Relaxed surfaces of Nb6C5 (C2/m)

Miller indices refer to the conventional cell with roughly a = 13.8 Å, b = 3.2 Å, c = 6.3 Å, beta = 103.3°. A slab's termination, or an adsorbate's site, needn't be the most stable one. Unless it was free, the lattice is the bulk crystal's, which may come from another functional.

A (11-2) slab (25 C and 30 Nb atoms), relaxed in r2SCAN:
55
Lattice="7.0357 0 0 2.8746 8.4877 0 0 0 23.8687" pbc="T T F"
C 4.918 0.698 7.377
C 3.489 3.478 7.388
C 6.377 4.859 7.373
C 9.16 6.329 7.438
C 4.918 7.793 7.351
Nb 2.893 1.329 7.586
Nb 5.521 2.848 7.584
Nb 4.265 5.611 7.593
Nb 7.015 7.014 7.596
Nb 9.825 8.32 7.591
Nb 8.495 4.317 7.652
Nb 4.893 0.65 9.741
C 2.79 1.371 9.672
Nb 7.696 2.04 9.733
C 5.605 2.789 9.68
Nb 3.547 3.479 9.733
Nb 6.303 4.932 9.72
C 4.24 5.598 9.694
Nb 9.167 6.302 9.671
C 7.051 7.019 9.689
Nb 4.952 7.735 9.723
C 9.868 8.415 9.691
Nb 7.034 0.012 11.849
C 4.925 0.638 11.943
Nb 2.8 1.37 11.928
C 7.72 2.071 11.934
Nb 5.603 2.772 11.941
C 3.479 3.504 11.926
C 6.323 4.91 11.928
Nb 4.274 5.585 11.943
Nb 7.004 7.045 11.926
C 4.955 7.719 11.94
Nb 8.405 4.13 12.02
Nb 4.856 0.663 14.136
Nb 7.743 2.102 14.136
Nb 3.511 3.492 14.127
Nb 6.326 4.894 14.145
Nb 4.975 7.698 14.149
C 2.798 1.352 14.189
C 5.613 2.771 14.196
C 8.445 4.214 14.178
C 4.227 5.61 14.18
Nb 9.147 6.327 14.198
C 7.038 7.032 14.175
Nb 9.819 8.312 16.216
Nb 2.883 1.293 16.285
Nb 5.511 2.813 16.282
Nb 8.489 4.309 16.277
Nb 4.263 5.615 16.273
Nb 7.013 7.018 16.276
C 9.154 6.301 16.43
C 4.914 0.663 16.48
C 3.485 3.444 16.492
C 6.36 4.837 16.517
C 4.901 7.77 16.496

A (100) slab (10 C and 12 Nb atoms), relaxed in r2SCAN with the first 7 atoms held:
22
Lattice="3.1542 0 0 0 6.3646 0 0 0 25.942" pbc="T T F"
Nb 0 3.117 11.788
C 1.577 1.568 11.888
C 1.577 4.72 11.855
Nb 0 6.357 11.852
Nb 1.577 1.453 14.111
Nb 1.577 4.818 14.054
C 0 6.318 14.083
C 1.577 1.55 7.252
Nb 0 0.1 7.516
Nb 0 3.002 7.539
C 0 3.162 9.606
C 0 6.316 9.591
Nb 1.577 1.539 9.669
Nb 1.577 4.749 9.742
C 1.577 1.537 16.342
Nb 0 3.135 16.292
C 1.577 4.716 16.331
Nb 0 6.303 16.286
Nb 1.577 1.529 18.402
Nb 1.577 4.73 18.398
C 0 3.131 18.495
C 0 6.312 18.571
